Relaxed structures: I41/amd Mo2N(101) on C2/m GaTe(20-1)

5 cells of Mo2N(101) on 2 of GaTe(20-1), with [13-1] along [010]; the film is strained by +4.4% and −3.4% in the plane and +0.1% along its normal. The learned potential PET-MAD placed the film on the substrate, for up to three pairs of terminations. DFT then relaxed up to 6 Å on each side of the interface, with the rest of the substrate held and the rest of the film rigid, and the same atoms of each slab alone.

The interface (36 Ga, 80 Mo, 40 N and 36 Te atoms), relaxed in r2SCAN+rVV10:
192
Lattice="-8.1425 0 0 2.0356 -11.8419 0 0 0 50.4" pbc="T T F"
Te -6.107 -2.716 7.612
Te -2.036 -2.716 7.612
Te -6.111 -10.886 8.336
Te -2.04 -10.886 8.336
Te -4.073 -6.365 8.44
Te -0.002 -6.365 8.44
Ga -4.075 -1.634 8.963
Ga -0.003 -1.634 8.963
Ga -6.113 -4.822 9.225
Ga -2.042 -4.822 9.225
Ga -4.077 -10.267 9.964
Ga -0.005 -10.267 9.964
Ga -4.072 -7.938 10.632
Ga 0 -7.938 10.632
Ga -4.07 -1.551 11.378
Ga 0.002 -1.551 11.378
Ga -6.107 -4.721 11.641
Ga -2.036 -4.721 11.641
Te -6.107 -0.006 12.145
Te -2.036 -0.006 12.145
Te -6.107 -7.308 12.263
Te -2.036 -7.308 12.263
Te -4.071 -3.644 12.996
Te 0 -3.644 12.996
Te -6.107 -9.995 15.15
Te -2.036 -9.995 15.15
Te -4.071 -6.331 15.883
Te 0 -6.331 15.883
Te -6.107 -1.791 16.001
Te -2.036 -1.791 16.001
Ga -4.071 -8.925 16.493
Ga 0 -8.925 16.493
Ga -4.071 -0.243 16.775
Ga 0 -0.243 16.775
Ga -6.107 -5.716 17.515
Ga -2.036 -5.716 17.515
Ga -6.107 -3.376 18.174
Ga -2.036 -3.376 18.174
Ga -4.071 -8.85 18.913
Ga 0 -8.85 18.913
Ga -4.071 -0.168 19.195
Ga 0 -0.168 19.195
Te -6.107 -7.301 19.687
Te -2.036 -7.301 19.687
Te -4.071 -2.761 19.805
Te 0 -2.761 19.805
Te -4.071 -10.939 20.538
Te 0 -10.939 20.538
Te -4.071 -5.449 22.692
Te 0 -5.449 22.692
Te -6.19 -8.84 23.402
Te -6.107 -1.785 23.425
Te -2.036 -1.785 23.425
Te -2.128 -9.129 23.7
Ga -6.076 -4.368 24.011
Ga -2.057 -4.387 24.156
Ga -0.145 -7.543 24.348
Ga -4.117 -7.522 24.553
Ga 0.003 -0.972 24.836
Ga -4.096 -0.8 24.841
Ga -5.485 -10.548 25.229
Ga -3.067 -10.615 25.916
Ga -6.102 -4.235 26.461
Ga -1.893 -4.164 26.648
Te 0.283 -6.446 26.874
Te -0.507 -10.649 27.014
Ga -4.138 -8.397 27.008
Te 0.153 -2.262 27.148
Te -3.594 -2.126 27.273
Te -4.264 -5.765 27.887
Te -5.688 -10.541 28.08
Ga -1.218 -8.131 28.323
Mo -2.799 -10.172 28.713
Mo -5.775 -3.026 28.772
Mo -1.473 -0.812 28.776
Mo -6.324 -7.69 28.885
Mo -1.601 -5.449 28.931
Mo 0.032 -10.05 29.637
Mo -6.537 -0.654 29.613
Mo -3.498 -7.74 29.674
Mo 0.911 -5.373 29.672
Mo -2.663 -3.044 29.719
Mo 0.001 -2.79 30.439
N -3.316 -11.024 30.493
Mo -4.371 -5.128 30.533
N 1.206 -8.61 30.6
N -2.461 -6.226 30.648
N -6.152 -3.834 30.581
Mo -3.593 -0.347 30.614
Mo -5.15 -9.77 30.723
N -1.661 -1.486 30.664
Mo -0.67 -7.501 30.763
Mo -2.134 -9.619 31.548
N -6.943 -1.369 31.471
N -0.322 -10.798 31.551
N -3.907 -8.377 31.609
Mo -5.735 -7.243 31.605
N 0.54 -6.011 31.581
Mo -1.268 -4.832 31.621
N -3.227 -3.708 31.559
Mo -4.981 -2.475 31.633
Mo -0.504 -0.06 31.642
Mo -3.801 -11.783 32.526
Mo 0.77 -9.359 32.588
Mo -2.812 -6.975 32.624
Mo -6.505 -4.617 32.585
Mo -2.13 -2.264 32.577
Mo -1.101 -11.701 33.331
Mo -7.597 -2.216 33.316
Mo -4.756 -9.312 33.377
Mo -0.25 -6.942 33.407
Mo -3.916 -4.589 33.37
Mo 1.849 -11.467 34.3
N 0.033 -10.231 34.341
Mo -1.815 -9.099 34.3
N -3.632 -7.862 34.341
Mo -5.479 -6.73 34.3
N 0.847 -5.494 34.341
Mo -1.001 -4.362 34.3
N -2.817 -3.125 34.341
Mo -4.665 -1.994 34.3
N -6.481 -0.757 34.341
Mo -3.264 -11.206 35.338
N -5.116 -10.077 35.304
Mo 1.215 -8.837 35.338
N -0.637 -7.708 35.304
Mo -2.45 -6.469 35.338
N -4.301 -5.34 35.304
Mo -6.114 -4.1 35.338
N 0.177 -2.972 35.304
Mo -1.635 -1.732 35.338
N -3.487 -0.603 35.304
Mo -0.336 -10.99 36.3
Mo -4 -8.621 36.3
Mo 0.478 -6.253 36.3
Mo -3.186 -3.885 36.3
Mo -6.85 -1.516 36.3
Mo -5.94 -10.909 37.095
Mo -1.462 -8.54 37.095
Mo -5.126 -6.172 37.095
Mo -0.648 -3.804 37.095
Mo -4.312 -1.435 37.095
N -1.126 -11.826 38.097
Mo -3.002 -10.692 38.053
N -4.79 -9.458 38.097
Mo -6.666 -8.324 38.053
N -0.312 -7.09 38.097
Mo -2.188 -5.956 38.053
N -3.976 -4.721 38.097
Mo -5.852 -3.587 38.053
N -7.64 -2.353 38.097
Mo -1.374 -1.219 38.053
N 1.901 -11.715 39.005
N -1.763 -9.347 39.005
N -5.427 -6.978 39.005
N -0.949 -4.61 39.005
N -4.613 -2.242 39.005
Mo 0.078 -10.425 39.103
Mo -3.586 -8.057 39.103
Mo 0.892 -5.689 39.103
Mo -2.772 -3.32 39.103
Mo -6.436 -0.952 39.103
Mo -5.2 -10.242 40.034
Mo -0.722 -7.873 40.034
Mo -4.386 -5.505 40.034
Mo 0.093 -3.137 40.034
Mo -3.571 -0.768 40.034
Mo -2.53 -10.165 40.895
Mo -6.194 -7.796 40.895
Mo -1.716 -5.428 40.895
Mo -5.38 -3.06 40.895
Mo -0.902 -0.691 40.895
Mo 0.389 -9.924 41.731
Mo -3.275 -7.555 41.731
Mo -6.939 -5.187 41.731
Mo -2.461 -2.818 41.731
Mo -6.125 -0.45 41.731
N -5.918 -11.158 41.871
N -1.439 -8.789 41.871
N -5.103 -6.421 41.871
N -0.625 -4.053 41.871
N -4.289 -1.684 41.871
Mo -4.856 -9.705 42.57
Mo -0.377 -7.337 42.57
Mo -4.041 -4.969 42.57
Mo 0.437 -2.6 42.57
Mo -3.227 -0.232 42.57
N -3.064 -10.877 42.773
N 1.415 -8.508 42.773
N -2.249 -6.14 42.773
N -5.913 -3.771 42.773
N -1.435 -1.403 42.773

The strained slab of I41/amd Mo2N(101) alone (80 Mo and 40 N atoms), relaxed in r2SCAN+rVV10:
120
Lattice="-8.1425 0 0 2.0356 -11.8419 0 0 0 26.88" pbc="T T F"
Mo -0.343 -0.093 6.441
Mo -4.864 -2.542 6.497
Mo -2.289 -9.91 6.582
Mo -5.963 -7.651 6.628
Mo -1.384 -5.244 6.626
Mo 0.066 -10.011 7.344
Mo -3.546 -7.8 7.399
Mo -7.138 -5.426 7.45
N -1.31 -1.434 7.429
Mo -6.273 -0.544 7.426
N -5.938 -3.796 7.501
Mo -2.567 -3.013 7.476
N -2.937 -11.01 8.133
Mo -0.66 -7.65 8.061
N -2.329 -6.25 8.075
Mo -4.362 -5.226 8.085
Mo 0.192 -2.86 8.076
Mo -5.101 -10.019 8.18
N 1.428 -8.668 8.165
Mo -3.342 -0.575 8.151
N -0.236 -10.929 9.149
Mo -4.965 -2.696 9.133
N -6.766 -1.518 9.135
Mo -0.541 -0.323 9.128
N -3.91 -8.597 9.199
N 0.546 -6.309 9.173
Mo -1.196 -4.89 9.235
N -3.102 -3.936 9.171
Mo -2 -9.599 9.282
Mo -5.671 -7.238 9.267
Mo 0.899 -9.52 10.13
Mo -2.83 -7.111 10.112
Mo -5.629 -0.049 10.113
Mo -6.562 -4.779 10.155
Mo -2.055 -2.4 10.151
Mo -4.636 -9.513 10.941
Mo -0.203 -7.137 10.93
Mo -3.909 -4.732 10.916
Mo -7.555 -2.365 10.879
Mo -3.036 -0.006 10.924
Mo 1.927 -11.627 11.876
N 0.111 -10.39 11.917
Mo -1.737 -9.258 11.876
N -3.553 -8.022 11.917
Mo -5.401 -6.89 11.876
N 0.925 -5.654 11.917
Mo -0.922 -4.522 11.876
N -2.739 -3.285 11.917
Mo -4.587 -2.153 11.876
N -6.403 -0.917 11.917
Mo -3.186 -11.365 12.914
N -5.037 -10.237 12.88
Mo 1.293 -8.997 12.914
N -0.559 -7.868 12.88
Mo -2.371 -6.629 12.914
N -4.223 -5.5 12.88
Mo -6.035 -4.26 12.914
N 0.255 -3.131 12.88
Mo -1.557 -1.892 12.914
N -3.409 -0.763 12.88
Mo -0.258 -11.15 13.876
Mo -3.922 -8.781 13.876
Mo 0.557 -6.413 13.876
Mo -3.107 -4.045 13.876
Mo -6.772 -1.676 13.876
Mo -5.862 -11.069 14.671
Mo -1.384 -8.7 14.671
Mo -5.048 -6.332 14.671
Mo -0.569 -3.964 14.671
Mo -4.233 -1.595 14.671
Mo -2.924 -10.852 15.629
Mo -6.588 -8.484 15.629
Mo -2.11 -6.115 15.629
Mo -5.774 -3.747 15.629
Mo -1.295 -1.379 15.629
N -4.712 -9.618 15.673
N -0.234 -7.249 15.673
N -3.898 -4.881 15.673
N -7.562 -2.513 15.673
N -3.083 -0.144 15.673
N -1.685 -9.507 16.581
N -5.349 -7.138 16.581
N -0.87 -4.77 16.581
N -4.534 -2.401 16.581
N -0.056 -0.033 16.581
Mo 0.157 -10.585 16.679
Mo -3.507 -8.217 16.679
Mo 0.971 -5.848 16.679
Mo -2.693 -3.48 16.679
Mo -6.357 -1.112 16.679
Mo -5.122 -10.402 17.61
Mo -0.643 -8.033 17.61
Mo -4.308 -5.665 17.61
Mo 0.171 -3.296 17.61
Mo -3.493 -0.928 17.61
Mo -2.452 -10.324 18.471
Mo -6.116 -7.956 18.471
Mo -1.638 -5.588 18.471
Mo -5.302 -3.219 18.471
Mo -0.824 -0.851 18.471
Mo 0.467 -10.083 19.307
Mo -3.197 -7.715 19.307
Mo -6.861 -5.347 19.307
Mo -2.383 -2.978 19.307
Mo -6.047 -0.61 19.307
N -5.839 -11.318 19.447
N -1.361 -8.949 19.447
N -5.025 -6.581 19.447
N -0.547 -4.212 19.447
N -4.211 -1.844 19.447
Mo -4.777 -9.865 20.146
Mo -0.299 -7.497 20.146
Mo -3.963 -5.128 20.146
Mo -7.627 -2.76 20.146
Mo -3.149 -0.392 20.146
N -2.985 -11.036 20.349
N -6.649 -8.668 20.349
N -2.171 -6.3 20.349
N -5.835 -3.931 20.349
N -1.357 -1.563 20.349

The interface (36 Ga, 80 Mo, 40 N and 36 Te atoms), relaxed in r2SCAN+rVV10:
192
Lattice="-8.1425 0 0 2.0356 -11.8419 0 0 0 50.4" pbc="T T F"
Te -6.107 -2.716 6.95
Te -2.036 -2.716 6.95
Te -6.111 -10.886 7.674
Te -2.04 -10.886 7.674
Te -4.073 -6.365 7.778
Te -0.002 -6.365 7.778
Ga -4.075 -1.634 8.301
Ga -0.003 -1.634 8.301
Ga -6.113 -4.822 8.563
Ga -2.042 -4.822 8.563
Ga -4.077 -10.267 9.301
Ga -0.005 -10.267 9.301
Ga -4.072 -7.938 9.97
Ga 0 -7.938 9.97
Ga -4.07 -1.551 10.716
Ga 0.002 -1.551 10.716
Ga -6.107 -4.721 10.979
Ga -2.036 -4.721 10.979
Te -6.107 -0.006 11.483
Te -2.036 -0.006 11.483
Te -6.107 -7.308 11.601
Te -2.036 -7.308 11.601
Te -4.071 -3.644 12.334
Te 0 -3.644 12.334
Te -6.107 -9.995 14.488
Te -2.036 -9.995 14.488
Te -4.071 -6.331 15.221
Te 0 -6.331 15.221
Te -6.107 -1.791 15.339
Te -2.036 -1.791 15.339
Ga -4.071 -8.925 15.831
Ga 0 -8.925 15.831
Ga -4.071 -0.243 16.113
Ga 0 -0.243 16.113
Ga -6.107 -5.716 16.852
Ga -2.036 -5.716 16.852
Ga -6.107 -3.376 17.512
Ga -2.036 -3.376 17.512
Ga -4.071 -8.85 18.251
Ga 0 -8.85 18.251
Ga -4.071 -0.168 18.533
Ga 0 -0.168 18.533
Te -6.107 -7.301 19.025
Te -2.036 -7.301 19.025
Te -4.071 -2.761 19.143
Te 0 -2.761 19.143
Te -4.071 -10.939 19.876
Te 0 -10.939 19.876
Te -4.071 -5.449 22.03
Te 0 -5.449 22.03
Te -1.949 -9.2 22.747
Te -6.107 -1.785 22.763
Te -2.036 -1.785 22.763
Te -6.024 -9.078 22.861
Ga -6.118 -4.372 23.359
Ga -2.05 -4.378 23.425
Ga -3.912 -7.603 23.54
Ga -0.001 -7.593 23.576
Ga -4.086 -1.184 24.378
Ga 0.007 -1.214 24.432
Ga -5.938 -10.697 25.015
Ga -1.94 -10.708 25.001
Ga -6.189 -4.15 25.768
Ga -2.091 -4.314 25.905
Ga -3.807 -7.604 25.952
Ga 0.029 -7.571 26.009
Te 0.147 -10.156 26.59
Te -4.164 -2.672 26.64
Te -3.882 -10.135 26.781
Te -0.086 -2.735 26.757
Te -5.932 -6.474 26.996
Te -1.943 -6.516 27.557
N -0.376 -10.477 29.518
N -4.053 -8.128 29.512
N 0.512 -5.699 29.537
N -3.123 -3.372 29.492
Mo -5.087 -2.368 29.549
N -6.846 -1.003 29.454
Mo 1.38 -11.779 29.594
Mo -2.281 -9.428 29.584
Mo -6.002 -7.09 29.65
Mo -1.316 -4.582 29.605
Mo -3.769 -11.495 30.489
Mo 0.712 -9.094 30.504
Mo -2.903 -6.766 30.461
Mo -6.513 -4.316 30.507
Mo -2.082 -1.988 30.517
Mo -1.084 -11.436 31.14
Mo -4.736 -9.081 31.125
Mo -3.836 -4.335 31.12
Mo -7.563 -1.998 31.096
Mo -0.213 -6.696 31.163
Mo 1.79 -11.267 32.032
Mo -1.87 -8.868 32.044
Mo -5.508 -6.482 32.147
Mo -1.028 -4.141 32.122
Mo -4.707 -1.782 32.06
N 0.011 -10.02 32.224
N -3.649 -7.648 32.181
N 0.816 -5.266 32.237
N -2.854 -2.891 32.229
N -6.523 -0.551 32.199
Mo -3.276 -10.983 33.24
N -5.192 -9.875 33.165
Mo 1.213 -8.599 33.249
N -0.7 -7.5 33.174
Mo -2.469 -6.244 33.242
N -4.318 -5.089 33.188
Mo -6.097 -3.883 33.24
N 0.136 -2.74 33.171
N -3.556 -0.385 33.173
Mo -1.632 -1.508 33.253
Mo -0.369 -10.798 34.166
Mo -4.059 -8.432 34.158
Mo 0.43 -6.055 34.16
Mo -3.18 -3.678 34.172
Mo -6.874 -1.314 34.166
Mo -5.903 -10.713 34.954
Mo -1.424 -8.345 34.954
Mo -5.088 -5.976 34.954
Mo -0.61 -3.608 34.954
Mo -4.274 -1.239 34.954
Mo -2.965 -10.496 35.913
Mo -6.629 -8.128 35.913
Mo -2.15 -5.76 35.913
Mo -5.814 -3.391 35.913
Mo -1.336 -1.023 35.913
N -1.117 -11.628 35.953
N -4.781 -9.26 35.953
N -0.303 -6.891 35.953
N -3.967 -4.523 35.953
N -7.631 -2.155 35.953
N 1.877 -11.475 36.916
N -1.787 -9.106 36.916
N -5.451 -6.738 36.916
N -0.973 -4.369 36.916
N -4.637 -2.001 36.916
Mo 0.065 -10.235 36.95
Mo -3.599 -7.867 36.95
Mo 0.879 -5.498 36.95
Mo -2.785 -3.13 36.95
Mo -6.449 -0.761 36.95
Mo -5.15 -10.019 37.912
Mo -0.671 -7.651 37.912
Mo -4.335 -5.282 37.912
Mo 0.143 -2.914 37.912
Mo -3.521 -0.546 37.912
Mo -2.583 -9.944 38.686
Mo -6.247 -7.576 38.686
Mo -1.769 -5.207 38.686
Mo -5.433 -2.839 38.686
Mo -0.955 -0.471 38.686
Mo 0.362 -9.733 39.584
Mo -3.302 -7.364 39.584
Mo -6.966 -4.996 39.584
Mo -2.488 -2.628 39.584
Mo -6.152 -0.259 39.584
N -5.92 -10.872 39.693
N -1.442 -8.503 39.693
N -5.106 -6.135 39.693
N -0.628 -3.767 39.693
N -4.292 -1.398 39.693
N -2.9 -10.745 40.64
N -6.564 -8.376 40.64
N -2.086 -6.008 40.64
N -5.75 -3.64 40.64
N -1.271 -1.271 40.64
Mo -4.734 -9.494 40.784
Mo -0.256 -7.126 40.784
Mo -3.92 -4.757 40.784
Mo -7.584 -2.389 40.784
Mo -3.106 -0.021 40.784
Mo 1.829 -11.614 41.709
Mo -1.835 -9.245 41.709
Mo -5.5 -6.877 41.709
Mo -1.021 -4.509 41.709
Mo -4.685 -2.14 41.709
Mo -3.639 -11.595 42.386
Mo 0.839 -9.226 42.386
Mo -2.825 -6.858 42.386
Mo -6.489 -4.49 42.386
Mo -2.011 -2.121 42.386
Mo -0.68 -11.289 43.213
Mo -4.344 -8.92 43.213
Mo 0.135 -6.552 43.213
Mo -3.53 -4.184 43.213
Mo -7.194 -1.815 43.213
N -2.58 -10.281 43.409
N -6.244 -7.912 43.409
N -1.765 -5.544 43.409
N -5.43 -3.175 43.409
N -0.951 -0.807 43.409

The strained slab of I41/amd Mo2N(101) alone (80 Mo and 40 N atoms), relaxed in r2SCAN+rVV10:
120
Lattice="-8.1425 0 0 2.0356 -11.8419 0 0 0 28" pbc="T T F"
N -0.283 -10.499 7.034
N -3.948 -8.13 7.034
N 0.531 -5.762 7.034
N -3.133 -3.394 7.034
N -6.797 -1.025 7.034
Mo 1.452 -11.817 7.197
Mo -2.212 -9.448 7.197
Mo -5.876 -7.08 7.197
Mo -1.397 -4.712 7.197
Mo -5.062 -2.343 7.197
Mo -3.721 -11.507 8.077
Mo 0.757 -9.138 8.077
Mo -2.907 -6.77 8.077
Mo -6.571 -4.402 8.077
Mo -2.093 -2.033 8.077
Mo -1.026 -11.498 8.685
Mo -4.69 -9.13 8.685
Mo -0.212 -6.761 8.686
Mo -3.876 -4.393 8.685
Mo -7.54 -2.025 8.686
Mo 1.818 -11.306 9.617
Mo -1.847 -8.938 9.617
Mo -5.511 -6.569 9.617
Mo -1.032 -4.201 9.617
Mo -4.697 -1.833 9.617
N 0.024 -10.067 9.779
N -3.64 -7.698 9.779
N 0.838 -5.33 9.779
N -2.826 -2.962 9.779
N -6.49 -0.593 9.779
N -5.168 -9.905 10.725
N -0.69 -7.536 10.725
N -4.354 -5.168 10.725
N 0.124 -2.8 10.725
N -3.54 -0.431 10.725
Mo -3.258 -11.026 10.819
Mo 1.221 -8.658 10.819
Mo -2.443 -6.29 10.818
Mo -6.107 -3.921 10.819
Mo -1.629 -1.553 10.818
Mo -0.361 -10.851 11.729
Mo -4.025 -8.483 11.729
Mo 0.454 -6.115 11.729
Mo -3.211 -3.746 11.729
Mo -6.875 -1.378 11.729
Mo -5.89 -10.766 12.523
Mo -1.412 -8.397 12.523
Mo -5.076 -6.029 12.523
Mo -0.598 -3.661 12.523
Mo -4.262 -1.292 12.523
N -1.104 -11.681 13.522
Mo -2.952 -10.549 13.481
N -4.769 -9.313 13.522
Mo -6.616 -8.181 13.481
N -0.29 -6.944 13.522
Mo -2.138 -5.813 13.481
N -3.954 -4.576 13.522
Mo -5.802 -3.444 13.481
N -7.618 -2.208 13.522
Mo -1.324 -1.076 13.481
N 1.89 -11.527 14.484
Mo 0.077 -10.288 14.518
N -1.774 -9.159 14.484
Mo -3.587 -7.919 14.518
N -5.438 -6.791 14.484
Mo 0.892 -5.551 14.518
N -0.96 -4.422 14.484
Mo -2.772 -3.183 14.518
N -4.624 -2.054 14.484
Mo -6.437 -0.814 14.518
Mo -5.137 -10.072 15.481
Mo -0.659 -7.704 15.481
Mo -4.323 -5.335 15.481
Mo 0.156 -2.967 15.481
Mo -3.509 -0.599 15.481
Mo -2.571 -9.997 16.254
Mo -6.235 -7.629 16.254
Mo -1.756 -5.26 16.254
Mo -5.421 -2.892 16.254
Mo -0.942 -0.524 16.254
Mo 0.374 -9.786 17.152
Mo -3.29 -7.417 17.152
Mo -6.954 -5.049 17.152
Mo -2.476 -2.681 17.152
Mo -6.14 -0.312 17.152
N -5.908 -10.925 17.261
N -1.429 -8.556 17.261
N -5.094 -6.188 17.261
N -0.615 -3.819 17.261
N -4.279 -1.451 17.261
N -2.887 -10.798 18.208
N -6.551 -8.429 18.208
N -2.073 -6.061 18.208
N -5.737 -3.692 18.208
N -1.259 -1.324 18.208
Mo -4.722 -9.547 18.352
Mo -0.244 -7.179 18.352
Mo -3.908 -4.81 18.352
Mo -7.572 -2.442 18.352
Mo -3.094 -0.073 18.352
Mo 1.841 -11.667 19.277
Mo -1.823 -9.298 19.277
Mo -5.487 -6.93 19.277
Mo -1.009 -4.561 19.277
Mo -4.673 -2.193 19.277
Mo -3.627 -11.648 19.954
Mo 0.851 -9.279 19.954
Mo -2.813 -6.911 19.954
Mo -6.477 -4.543 19.954
Mo -1.998 -2.174 19.954
Mo -0.667 -11.342 20.781
Mo -4.331 -8.973 20.781
Mo 0.147 -6.605 20.781
Mo -3.517 -4.237 20.781
Mo -7.181 -1.868 20.781
N -2.567 -10.334 20.977
N -6.231 -7.965 20.977
N -1.753 -5.597 20.977
N -5.417 -3.228 20.977
N -0.939 -0.86 20.977

The interface (36 Ga, 80 Mo, 40 N and 36 Te atoms), relaxed in r2SCAN+rVV10:
192
Lattice="-8.1425 0 0 2.0356 -11.8419 0 0 0 50.4" pbc="T T F"
Te -6.107 -2.716 6.968
Te -2.036 -2.716 6.968
Te -6.111 -10.886 7.693
Te -2.04 -10.886 7.693
Te -4.073 -6.365 7.797
Te -0.002 -6.365 7.797
Ga -4.075 -1.634 8.319
Ga -0.003 -1.634 8.319
Ga -6.113 -4.822 8.582
Ga -2.042 -4.822 8.582
Ga -4.077 -10.267 9.32
Ga -0.005 -10.267 9.32
Ga -4.072 -7.938 9.989
Ga 0 -7.938 9.989
Ga -4.07 -1.551 10.734
Ga 0.002 -1.551 10.734
Ga -6.107 -4.721 10.998
Ga -2.036 -4.721 10.998
Te -6.107 -0.006 11.502
Te -2.036 -0.006 11.502
Te -6.107 -7.308 11.619
Te -2.036 -7.308 11.619
Te -4.071 -3.644 12.353
Te 0 -3.644 12.353
Te -6.107 -9.995 14.507
Te -2.036 -9.995 14.507
Te -4.071 -6.331 15.24
Te 0 -6.331 15.24
Te -6.107 -1.791 15.358
Te -2.036 -1.791 15.358
Ga -4.071 -8.925 15.85
Ga 0 -8.925 15.85
Ga -4.071 -0.243 16.132
Ga 0 -0.243 16.132
Ga -6.107 -5.716 16.871
Ga -2.036 -5.716 16.871
Ga -6.107 -3.376 17.53
Ga -2.036 -3.376 17.53
Ga -4.071 -8.85 18.27
Ga 0 -8.85 18.27
Ga -4.071 -0.168 18.552
Ga 0 -0.168 18.552
Te -6.107 -7.301 19.044
Te -2.036 -7.301 19.044
Te -4.071 -2.761 19.161
Te 0 -2.761 19.161
Te -4.071 -10.939 19.895
Te 0 -10.939 19.895
Te -4.071 -5.449 22.049
Te 0 -5.449 22.049
Te -1.963 -9.207 22.755
Te -6.107 -1.785 22.782
Te -2.036 -1.785 22.782
Te -6.043 -9.105 22.865
Ga -6.114 -4.377 23.387
Ga -2.047 -4.368 23.407
Ga -3.936 -7.622 23.543
Ga -0.003 -7.605 23.567
Ga -4.079 -1.171 24.402
Ga 0.005 -1.2 24.45
Ga -1.922 -10.693 25.026
Ga -5.989 -10.686 25.07
Ga -6.173 -4.17 25.802
Ga -2.092 -4.254 25.854
Ga -3.914 -7.641 25.953
Ga 0.031 -7.551 25.989
Te 0.104 -10.1 26.678
Te -4.152 -2.674 26.678
Te -0.083 -2.726 26.74
Te -3.876 -10.155 26.806
Te -5.967 -6.493 27.097
Te -1.992 -6.454 27.408
N -3.254 -3.736 29.542
N -0.358 -10.853 29.628
N -4.1 -8.442 29.557
N -6.832 -1.349 29.568
Mo -2.374 -9.584 29.651
Mo -5.913 -7.306 29.727
N 0.472 -6.042 29.665
Mo -1.479 -4.838 29.659
Mo -5.04 -2.545 29.655
Mo -0.62 -0.163 29.731
N -5.63 -10.533 30.422
N -1.158 -8.215 30.474
N -4.82 -5.815 30.513
N -0.325 -3.451 30.51
N -4.025 -1.068 30.472
Mo -3.731 -11.733 30.556
Mo 0.734 -9.394 30.564
Mo -2.941 -7.053 30.582
Mo -6.551 -4.631 30.605
Mo -2.093 -2.348 30.557
Mo -0.864 -11.563 31.425
Mo -4.559 -9.184 31.428
Mo -0.045 -6.826 31.415
Mo -3.741 -4.421 31.424
Mo -7.326 -2.071 31.409
Mo 1.792 -11.486 32.28
Mo -1.874 -9.115 32.282
Mo -5.514 -6.746 32.316
Mo -1.052 -4.389 32.296
Mo -4.707 -2.01 32.283
Mo -3.476 -11.287 33.183
Mo 0.995 -8.918 33.189
Mo -2.665 -6.548 33.209
Mo -6.319 -4.171 33.181
Mo -1.851 -1.82 33.206
N -5.269 -10.05 33.302
N -0.784 -7.686 33.305
N -4.433 -5.298 33.315
N 0.034 -2.942 33.292
N -3.641 -0.572 33.319
Mo -0.391 -10.996 34.236
N -2.321 -9.895 34.234
Mo -4.065 -8.636 34.243
Mo 0.422 -6.26 34.239
N -1.497 -5.16 34.244
Mo -3.234 -3.884 34.242
N -5.161 -2.788 34.239
Mo -6.909 -1.529 34.239
N -0.684 -0.416 34.226
N -5.987 -7.534 34.252
Mo -5.614 -10.835 35.209
Mo -1.136 -8.466 35.209
Mo -4.8 -6.098 35.209
Mo -0.322 -3.729 35.209
Mo -3.986 -1.361 35.209
Mo -3.076 -10.754 36.003
Mo 1.402 -8.385 36.003
Mo -2.262 -6.017 36.003
Mo -5.926 -3.648 36.003
Mo -1.448 -1.28 36.003
N 1.709 -11.669 37.002
Mo -0.138 -10.537 36.962
N -1.955 -9.3 37.002
Mo -3.802 -8.168 36.962
N -5.619 -6.932 37.002
Mo 0.676 -5.8 36.962
N -1.14 -4.564 37.002
Mo -2.988 -3.432 36.962
N -4.805 -2.195 37.002
Mo -6.652 -1.063 36.962
N -3.439 -11.515 37.965
Mo -5.251 -10.275 37.999
N 1.04 -9.147 37.965
Mo -0.773 -7.907 37.999
N -2.625 -6.778 37.965
Mo -4.437 -5.539 37.999
N -6.289 -4.41 37.965
Mo 0.041 -3.17 37.999
N -1.81 -2.042 37.965
Mo -3.623 -0.802 37.999
Mo -2.286 -10.047 38.97
Mo -5.95 -7.679 38.97
Mo -1.472 -5.311 38.97
Mo -5.136 -2.942 38.97
Mo -0.658 -0.574 38.97
Mo 0.32 -10.005 39.712
Mo -3.344 -7.637 39.712
Mo -7.008 -5.268 39.712
Mo -2.529 -2.9 39.712
Mo -6.194 -0.531 39.712
N -3.063 -10.93 40.711
Mo -4.918 -9.813 40.657
N 1.416 -8.562 40.711
Mo -0.44 -7.445 40.657
N -2.248 -6.194 40.711
Mo -4.104 -5.077 40.657
N -5.913 -3.825 40.711
Mo 0.374 -2.708 40.657
N -1.434 -1.457 40.711
Mo -3.29 -0.34 40.657
Mo -1.851 -9.536 41.722
Mo -5.515 -7.168 41.722
Mo -1.037 -4.8 41.722
Mo -4.701 -2.431 41.722
Mo -0.223 -0.063 41.722
N -0.286 -11.042 42.135
N -3.95 -8.674 42.135
N 0.528 -6.305 42.135
N -3.136 -3.937 42.135
N -6.8 -1.568 42.135
Mo -3.623 -11.813 42.386
Mo 0.855 -9.445 42.386
Mo -2.809 -7.076 42.386
Mo -6.473 -4.708 42.386
Mo -1.995 -2.34 42.386
Mo -4.917 -9.847 43.348
Mo -0.438 -7.479 43.348
Mo -4.102 -5.111 43.348
Mo 0.376 -2.742 43.348
Mo -3.288 -0.374 43.348
